Relaxed structures from a DFT study of atomic O adsorbed on bare bixbyite Y2O3(111)

They can include metastable forms and reference structures, such as a clean host or a free molecule. Learned potentials proposed many of the starting structures, and made any amorphous part.

A slab (O73Y48), relaxed in r2SCAN+rVV10 with the first 40 atoms held:
121
Lattice="14.9658 0 0 -7.4829 12.9608 0 0 0 25" pbc="T T F"
O -0.028 6.558 5
O -1.793 9.699 5
O 1.81 9.658 5.001
O 3.585 6.307 5.317
O -3.818 6.697 5.316
O 0.222 12.912 5.317
O 9.199 3.11 5.449
O 7.665 6.412 5.45
O 10.955 0.029 5.457
O 5.573 3.434 5.451
O 2.027 3.454 5.459
O 9.457 9.473 5.458
Y 7.277 2.026 5.811
Y 9.565 5.29 5.811
Y 5.596 5.64 5.811
Y -0.003 8.639 5.75
Y -1.866 5.791 5.893
Y 3.393 8.45 5.894
Y -1.538 11.675 5.894
Y 11.103 2.109 6.04
Y 3.754 2.286 6.041
Y 1.62 5.535 6.039
Y 7.582 8.562 6.041
Y -3.504 8.785 6.039
Y 1.873 11.597 6.039
Y 0.318 2.337 6.259
Y -5.621 11.512 6.259
Y 5.294 12.068 6.259
O 1.976 0.774 6.368
O 13.301 1.325 6.368
O 7.161 10.857 6.368
O 5.379 0.816 6.641
O 11.563 4.25 6.64
O 5.496 7.889 6.642
O -0.355 4.382 6.806
O 3.86 10.463 6.805
O -3.515 11.072 6.805
O -1.696 7.598 7.076
O 1.743 7.694 7.076
O -0.058 10.624 7.076
O 7.563 2.277 7.975
O 5.687 5.278 7.978
O 9.204 5.384 7.988
O 10.98 1.889 8.213
O 3.618 2.484 8.211
O 7.822 8.567 8.215
O 0.292 2.109 8.44
O 2.004 5.141 8.351
O -4.054 8.644 8.356
O -5.802 11.649 8.435
O 2.027 12.149 8.362
O 5.511 12.154 8.435
Y 2.135 0.873 8.83
Y 5.568 1.336 8.815
Y 11.006 4.142 8.818
Y 5.853 7.458 8.808
Y 7.175 10.666 8.832
Y 13.138 1.402 8.85
Y 0.002 4.324 9.01
Y 7.476 4.321 9.04
Y -3.747 10.79 9.013
Y 3.744 10.816 9.024
Y 9.068 1.197 9.182
Y 3.942 4.487 9.212
Y 1.826 7.245 9.204
Y 9.384 7.288 9.231
Y -2.147 7.749 9.198
Y 0.296 10.934 9.212
O -0.291 6.532 9.596
O 1.986 9.463 9.608
O -1.696 9.934 9.586
O -2.005 3.505 9.664
O 5.447 9.465 9.675
O -3.434 12.935 9.677
O 7.147 0.075 9.828
O 11.331 6.134 9.821
O 3.962 6.749 9.814
O 5.731 3.248 10.027
O 9.273 3.321 10.085
O 7.409 6.35 10.064
O 13.267 0.92 10.966
O 1.704 1.031 10.957
O 7.558 10.953 10.956
O 0.369 4.263 11.218
O -3.98 10.512 11.217
O 3.654 11.166 11.239
O 9.5 0.701 11.374
O 3.39 4.401 11.383
O 9.592 7.793 11.407
O 0.276 10.726 11.623
O 1.658 7.345 11.671
O -1.993 7.843 11.662
Y -0.311 6.306 11.776
Y 2.187 9.576 11.789
Y -1.88 10.053 11.77
Y -1.595 3.102 11.968
Y 11.213 6.314 11.997
Y 3.848 6.548 11.988
Y 5.626 9.986 11.989
Y -3.986 12.8 11.995
Y 7.294 0.054 12.057
Y 1.872 2.846 12.132
Y 9.028 9.902 12.146
Y 5.377 3.369 12.198
Y 7.687 6.594 12.234
Y 11.648 0.15 12.26
Y 9.363 2.975 12.291
Y -7.446 12.954 12.275
O 7.248 2.246 12.464
O 11.415 2.365 12.617
O -2.007 5.18 12.58
O 9.385 5.169 12.611
O 5.751 5.543 12.582
O 4.007 8.625 12.568
O -2.014 12.074 12.632
O 3.821 1.933 12.7
O 7.263 8.667 12.717
O 9.406 0.389 12.825
O 0.047 2.073 13.032
O -5.674 11.879 13.036
O 5.743 11.906 13.071
